Relaxed structures: amorphous Sn49In35Ge16 oxide

A learned potential made each cell by melting and quenching, and DFT then relaxed it at 0 K.

A cell of the glass, with its volume free (Ge6In12O64Sn17), relaxed in r2SCAN+rVV10:
99
Lattice="10.7726 0 0 0 10.7726 0 0 0 10.7726" pbc="T T T"
O 10.266 8.495 0.219
In 8.419 0.986 0.34
O 1.547 5.732 0.323
O 5.468 3.254 0.413
O 6.898 5.675 0.458
Ge 6.451 7.312 0.904
O 2.216 9.111 1.134
O 0.824 0.572 1.247
O 4.559 0.986 1.283
O 9.614 5.888 1.334
In 1.539 3.894 1.397
In 8.547 4.122 1.434
O 5.034 8.388 1.367
O 6.866 10.709 1.37
Sn 2.761 0.38 1.826
O 10.445 3.134 1.844
Sn 0.254 9.368 1.835
Sn 5.933 2.149 2.07
O 7.913 2.281 2.135
O 7.687 7.985 2.055
O 9.337 10.617 2.05
O 2.107 2.098 2.887
O 0.177 7.682 2.938
Sn 10.621 1.465 2.956
O 5.131 6.417 2.955
O 7.615 5.189 3.124
Sn 9.011 6.68 3.142
Sn 7.619 9.966 3.111
O 4.935 3.462 3.218
O 2.257 4.826 3.155
Sn 4.443 8.22 3.271
O 3.739 10.137 3.328
O 0.638 10.406 3.616
O 6.267 1.04 3.769
Sn 1.229 6.28 4.066
Sn 5.832 5.049 4.212
O 10.212 5.503 4.203
Sn 3.128 3.24 4.262
O 6.044 9.131 4.286
O 2.844 7.626 4.364
O 8.709 8.306 4.406
O 8.582 0.128 4.605
O 9.905 2.453 4.582
Sn 4.939 0.084 4.977
O 3.586 1.533 5.295
In 7.824 1.971 5.384
In 10.325 9.955 5.405
O 6.959 3.925 5.541
O 4.143 4.532 5.453
O 6.399 6.456 5.633
O 1.683 3.53 5.72
O 0.566 0.928 6.032
O 1.314 6.629 6.035
Sn 7.668 8.034 6.12
O 3.777 9.624 6.128
Ge 0.155 2.678 6.165
Ge 2.615 8.044 6.177
O 6.243 0.737 6.359
O 1.276 9.192 6.462
O 9.769 3.978 6.66
O 8.666 6.362 6.68
In 2.384 0.318 6.775
Ge 7.291 5.21 6.826
O 8.943 9.443 6.971
O 3.694 7.17 7.241
In 3.249 3.809 7.301
O 8.529 1.56 7.416
In 10.705 5.724 7.375
O 6.399 8.885 7.436
Sn 7.236 0.059 7.947
O 0.437 2.583 7.996
O 2.963 1.764 8.126
O 7.589 4.011 8.105
O 6.318 6.001 8.213
O 1.997 5.136 8.34
Sn 5.163 7.605 8.54
O 4.832 3.642 8.617
Sn 9.32 3.076 8.697
O 10.13 7.297 8.654
In 10.007 9.306 8.907
O 1.125 10.19 9.033
O 5.944 0.735 9.388
O 10.128 4.837 9.394
O 4.077 9.131 9.359
O 1.837 7.689 9.521
O 8.32 10.293 9.55
In 1.247 1.523 9.638
Sn 6.309 4.435 9.705
Ge 2.617 6.096 9.666
In 4.266 2.033 9.867
O 4.322 6.234 9.939
Ge 2.409 9.322 10.029
O 10.008 1.686 10.059
O 6.497 8.163 10.102
O 7.966 3.209 10.368
O 2.973 0.26 10.475
Sn 10.5 6.525 10.454
O 2.446 2.873 10.692
In 5.469 10.011 10.756

A cell of the glass, with its volume free (Ge5In12O62Sn17), relaxed in r2SCAN+rVV10:
96
Lattice="10.6959 0 0 0 10.6959 0 0 0 10.6959" pbc="T T T"
O 2.052 6.872 0.157
Sn 6.043 8.092 0.267
O 2.369 9.775 0.421
In 7.931 5.214 0.548
O 10.257 0.504 0.804
Sn 3.977 0.111 1.119
Ge 9.207 1.908 1.062
In 3.412 5.454 1.052
In 5.661 2.877 1.158
O 1.866 3.899 1.321
O 9.985 5.361 1.294
O 5.682 9.743 1.327
O 4.592 7.281 1.42
O 2.367 1.329 1.454
O 7.509 1.621 1.457
O 7.654 7.231 1.57
O 10.439 8.496 1.837
O 8.256 9.784 1.944
In 1.016 10.207 2.065
O 4.967 4.474 2.233
O 9.966 2.654 2.476
Ge 8.816 8.188 2.528
O 5.071 1.24 2.551
O 7.767 4.56 2.574
Sn 6.826 0.183 2.772
Sn 1.892 2.673 2.888
O 2.698 6.187 2.853
O 3.208 9.749 2.923
Sn 9.701 4.611 3.18
Sn 3.849 7.803 3.226
O 0.801 0.961 3.648
In 6.145 5.222 3.774
O 10.505 6.351 3.827
O 0.89 3.987 4.007
O 3.388 2.517 4.184
O 5.514 7.188 4.157
O 8.471 8.166 4.232
O 7.962 1.016 4.271
In 3.958 0.499 4.447
O 5.816 10.095 4.396
Sn 9.819 1.641 4.547
Sn 1.845 5.726 4.588
O 2.468 7.709 4.744
O 9.131 3.484 4.858
O 8.013 5.833 5.289
O 5.977 3.856 5.354
O 3.536 4.965 5.4
Sn 9.677 7.042 5.548
In 6.526 8.364 5.58
O 2.413 0.018 5.778
O 0.147 8.709 5.809
Ge 4.129 3.333 5.86
O 4.767 1.559 6.093
In 6.789 0.709 6.189
O 0.681 5.952 6.235
O 7.95 9.738 6.245
O 10.347 1.113 6.439
Sn 7.83 4.137 6.381
Sn 2.128 8.812 6.362
O 4.295 8.703 6.491
O 2.322 2.95 6.642
Sn 1.634 1.131 7.304
O 7.643 2.299 7.276
In 9.701 9.661 7.317
O 9.044 7.52 7.429
O 9.584 3.945 7.504
In 0.926 4.332 7.462
O 6.36 7.672 7.586
O 4.839 3.304 7.765
O 7.162 5.232 7.931
O 2.468 7.611 7.929
Ge 4.541 7.671 7.926
O 6.041 0.027 8.044
O 1.247 9.929 8.028
O 4.264 5.959 8.091
Sn 4.866 1.429 8.513
Sn 9.308 2.188 8.485
Ge 7.752 6.933 8.582
O 0.636 2.241 8.701
O 9.167 0.215 8.906
O 2.939 1.284 8.881
Sn 5.462 4.741 9.025
O 1.15 4.768 9.431
Sn 2.118 8.523 9.642
O 4.397 8.503 9.552
O 9.005 6.074 9.655
O 0.079 8.214 9.782
O 7.67 8.513 9.755
O 6.374 6.352 10.03
In 2.106 2.921 10.17
O 6.706 3.754 10.301
O 3.986 4.028 10.313
O 9.248 2.942 10.371
Sn 0.188 6.21 10.433
O 4.928 1.359 10.556
In 9.296 9.555 10.554

A cell of the glass, with its volume free (Ge6In12O64Sn17), relaxed in r2SCAN+rVV10:
99
Lattice="10.7905 0 0 0 10.7905 0 0 0 10.7905" pbc="T T T"
In 0.647 3.231 0.426
O 7.457 7.116 0.389
O 10.406 7.274 0.611
O 0.991 10.027 0.648
O 3.033 7.297 0.73
O 8.533 9.981 0.66
O 9.92 1.614 0.809
In 5.18 1.276 0.973
O 7.231 2.03 1.004
In 6.702 8.872 0.989
Sn 8.866 5.979 1.158
O 3.1 0.902 1.4
O 10.159 4.44 1.526
Sn 2.991 5.383 1.593
In 1.326 8.12 1.689
O 7.332 4.549 1.796
O 5.383 10.198 1.78
In 10.096 10.54 1.993
O 1.881 3.657 2.29
O 4.7 2.798 2.358
In 8.575 2.816 2.556
O 4.568 5.594 2.656
O 1.501 6.247 2.665
O 6.155 7.957 2.967
Sn 2.926 2.088 3.098
O 9.228 6.265 3.141
O 2.893 8.946 3.142
O 0.394 9.228 3.249
O 1.189 0.906 3.324
Sn 5.858 4.279 3.302
Sn 0.11 5.049 3.429
O 8.475 9.16 3.415
O 9.04 0.93 3.45
Sn 4.843 9.362 3.502
O 10.185 3.264 3.84
Ge 1.82 10.094 3.995
O 3.669 0.386 4.166
O 7.164 3.032 4.168
In 7.752 7.308 4.282
Ge 7.984 10.562 4.276
O 6.237 10.785 4.364
O 6.561 5.555 4.839
In 0.267 1.842 4.988
O 2.24 2.789 5.013
O 4.751 3.215 4.995
O 4.446 8.46 5.339
O 0.281 5.34 5.381
O 3.142 5.459 5.409
In 5.051 1.193 5.652
O 1.414 10.436 5.686
O 9.413 7.643 5.794
O 8.695 0.062 5.904
O 7.123 8.672 5.915
Ge 3.388 3.829 6.036
Sn 6.744 4.107 6.262
Ge 0.055 6.768 6.321
O 1.616 7.674 6.331
O 8.741 3.493 6.527
Sn 3.528 6.893 6.654
Ge 5.524 8.804 6.722
O 6.524 2.105 6.911
O 10.63 1.712 6.963
Sn 8.67 9.148 7.134
O 4.812 4.313 7.231
O 3.647 1.305 7.312
Sn 8.495 1.646 7.292
O 5.817 10.426 7.294
O 5.526 7.173 7.41
Sn 1.647 9.476 7.469
O 2.439 3.693 7.649
O 3.622 8.827 7.665
O 10.518 9.03 7.748
O 7.4 5.289 7.81
O 10.593 6.192 7.985
Sn 1.334 2.129 8.257
In 9.364 4.518 8.305
O 8.606 0.033 8.484
O 3.299 6.269 8.579
O 1.413 0.198 8.746
Sn 4.898 0.746 8.747
O 8.273 7.958 8.71
Sn 3.915 4.364 9.102
O 8.148 2.52 9.186
O 0.067 3.38 9.194
Sn 6.762 6.685 9.196
O 1.637 8.382 9.281
In 10.394 7.766 9.434
Sn 3.548 8.025 9.705
O 4.886 2.584 9.796
O 5.511 8.171 9.949
O 5.538 5.222 10.013
O 3.67 10.315 9.982
O 6.283 0.299 10.104
O 8.513 5.127 10.129
O 2.027 1.998 10.21
Sn 8.29 0.857 10.387
In 6.912 3.738 10.525
O 2.599 4.532 10.638
Ge 2.198 0.282 10.69

A cell of the glass, with its volume free (Ge5In12O62Sn17), relaxed in r2SCAN+rVV10:
96
Lattice="10.6789 0 0 0 10.6789 0 0 0 10.6789" pbc="T T T"
O 8.416 1.058 0.204
O 2.87 9.301 0.18
O 8.826 3.53 0.401
In 4.787 8.574 0.794
Ge 7.443 2.593 1.008
O 10.647 9.6 1.091
O 5.711 10.452 1.103
Sn 1.827 0.027 1.243
O 0.166 4.521 1.242
In 1.88 5.65 1.167
O 3.193 1.543 1.337
O 9.372 7.031 1.315
O 6.368 7.058 1.531
O 0.229 1.495 1.727
Sn 8.904 5.069 1.741
O 3.59 6.791 1.722
O 6.963 4.228 1.817
Sn 5.244 5.364 1.789
Sn 9.294 0.279 1.904
O 4.288 3.625 2
O 7.943 9.459 2.186
O 7.675 1.59 2.517
O 2.641 9.651 2.91
Sn 6.393 10.634 3.043
Ge 3.74 2.311 3.06
O 1.912 4.577 3.121
In 0.545 2.922 3.221
In 9.276 8.14 3.227
O 5.443 8.772 3.154
O 9.435 3.97 3.406
O 8.069 6.095 3.406
Ge 6.545 7.275 3.424
O 10.048 10.074 3.627
O 4.768 0.985 3.677
O 2.207 1.743 3.747
In 3.609 7.887 3.739
O 5.207 6.147 3.788
O 10.406 6.833 4.438
O 7.407 0.04 4.727
O 4.015 3.443 4.663
O 7.526 8.038 4.718
In 3.036 10.659 4.79
O 10.525 1.884 5.007
Sn 2.514 4.801 4.987
Sn 9.321 5.117 5.005
O 2.396 6.795 4.983
O 1.314 9.559 5.449
Sn 10.234 10.635 5.522
O 4.132 8.976 5.63
O 0.566 4.482 5.717
Sn 0.798 7.717 5.909
O 6.194 2.041 6.115
Ge 7.052 0.544 6.393
O 3.191 1.299 6.389
O 8.771 3.708 6.436
O 9.69 8.784 6.353
O 8.804 6.216 6.633
Sn 4.43 2.862 6.671
Sn 7.853 8.039 6.733
O 8.794 0.614 6.8
Sn 10.513 2.746 6.847
O 3.255 4.644 6.841
O 6.57 9.594 6.998
O 0.518 0.696 7.276
O 6.127 7.158 7.329
Sn 4.745 8.724 7.566
O 5.66 4.035 7.674
O 1.323 7.032 7.665
O 1.433 2.984 8.015
In 7.434 3.013 8.082
O 3.008 9.769 8.109
Sn 2.3 1.042 8.228
O 6.862 1.03 8.332
In 1.897 5.083 8.361
Ge 9.032 5.67 8.365
O 3.956 2.078 8.702
O 9.507 2.378 8.674
In 5.567 5.765 8.75
O 3.799 7.194 8.723
O 10.487 4.859 8.785
In 9.767 0.286 8.87
O 8.847 7.324 8.86
O 7.619 4.921 9.036
O 0.324 9.225 9.062
Sn 2.104 8.307 9.226
O 5.522 9.154 9.493
O 8.44 9.571 9.724
O 1.205 1.06 10.012
Sn 6.74 0.038 10.054
In 0.189 3.113 10.26
O 2.249 4.214 10.277
O 1.062 7.046 10.441
Sn 9.885 8.191 10.4
O 4.906 4.993 10.516
O 6.113 2.2 10.607
In 4.068 2.95 10.58

A cell of the glass, with its volume free (Ge6In12O64Sn17), relaxed in r2SCAN+rVV10:
99
Lattice="10.6965 0 0 0 10.6965 0 0 0 10.6965" pbc="T T T"
Ge 6.08 8.795 0.216
O 7.872 9.141 0.351
Sn 0.593 1.285 0.563
Sn 4.624 3.468 0.612
O 6.536 7.001 0.689
In 8.635 6.925 0.756
O 2.311 0.198 0.932
O 9.629 2.361 0.986
O 6.661 2.57 0.967
O 0.403 4.94 1.142
Sn 1.484 9.065 1.141
O 8.214 4.762 1.178
O 10.49 10.228 1.341
O 3.189 4.724 1.372
O 10.452 7.69 1.413
O 4.148 1.834 1.682
O 2.422 7.285 1.72
O 5.333 9.37 1.732
In 5.878 0.729 1.966
O 5.472 4.346 2.338
O 1.22 2.068 2.354
Sn 0.782 6.429 2.636
O 7.765 0.064 2.664
In 10.547 3.452 2.825
Sn 7.286 3.815 2.775
O 4.92 6.863 2.917
O 8.141 7.652 2.932
In 9.413 9.384 2.867
Sn 2.734 0.969 3.001
O 2.172 9.522 3.074
Sn 3.879 5.069 3.247
O 9.97 5.351 3.398
In 4.157 8.82 3.392
Ge 6.583 7.014 3.477
O 8.758 2.782 3.666
O 4.486 0.208 3.825
O 6.45 2.072 3.781
O 1.942 5.248 3.822
Ge 8.053 1.11 4.077
O 3.483 2.917 4.144
O 7.23 5.479 4.096
O 0.064 7.913 4.094
O 9.69 0.32 4.337
O 6.158 8.134 4.819
O 1.971 0.585 4.923
In 9.144 6.485 4.851
O 0.501 3.088 4.97
O 3.292 7.877 5.018
In 4.91 1.723 5.342
O 4.121 5.243 5.302
O 7.15 0.112 5.419
In 1.564 8.991 5.366
Sn 2.312 3.919 5.49
Sn 0.232 1.179 5.775
O 8.49 8.02 6.201
Ge 7.097 9.14 6.262
Sn 4.493 7.021 6.378
O 9.093 1.958 6.511
O 6.417 2.848 6.475
O 9.202 5.557 6.712
O 0.344 10.105 6.708
O 1.222 4.872 6.845
O 3.525 3.05 6.937
O 0.776 7.518 7.033
O 5.241 0.692 7.236
In 10.049 3.729 7.189
O 5.602 8.624 7.152
Sn 7.313 1.271 7.348
O 0.964 2.248 7.409
O 5.844 5.9 7.447
O 2.906 9.146 7.362
O 7.76 10.03 7.742
In 5.316 3.883 7.896
O 3.319 6.549 7.899
Sn 9.552 7.214 7.878
Ge 1.615 6.187 7.967
Sn 4.458 9.931 8.403
Sn 1.231 9.636 8.5
Sn 2.57 2.282 8.611
O 2.776 0.359 8.935
O 10.105 8.764 8.976
O 0.161 6.136 9.11
O 7.985 1.532 9.245
O 7.06 4.239 9.176
O 9.89 3.807 9.33
O 8.184 6.906 9.311
O 4.376 2.678 9.447
O 2.209 5.036 9.426
Sn 6.34 6.202 9.418
O 0.112 0.424 9.506
In 8.835 10.287 9.633
O 4.922 7.879 9.732
O 2.035 8.41 10.009
O 5.683 10.304 9.953
O 4.814 5.151 10.105
Ge 0.642 4.516 10.156
O 1.513 2.831 10.267
Sn 8.239 3.188 10.432
In 3.295 6.541 10.57
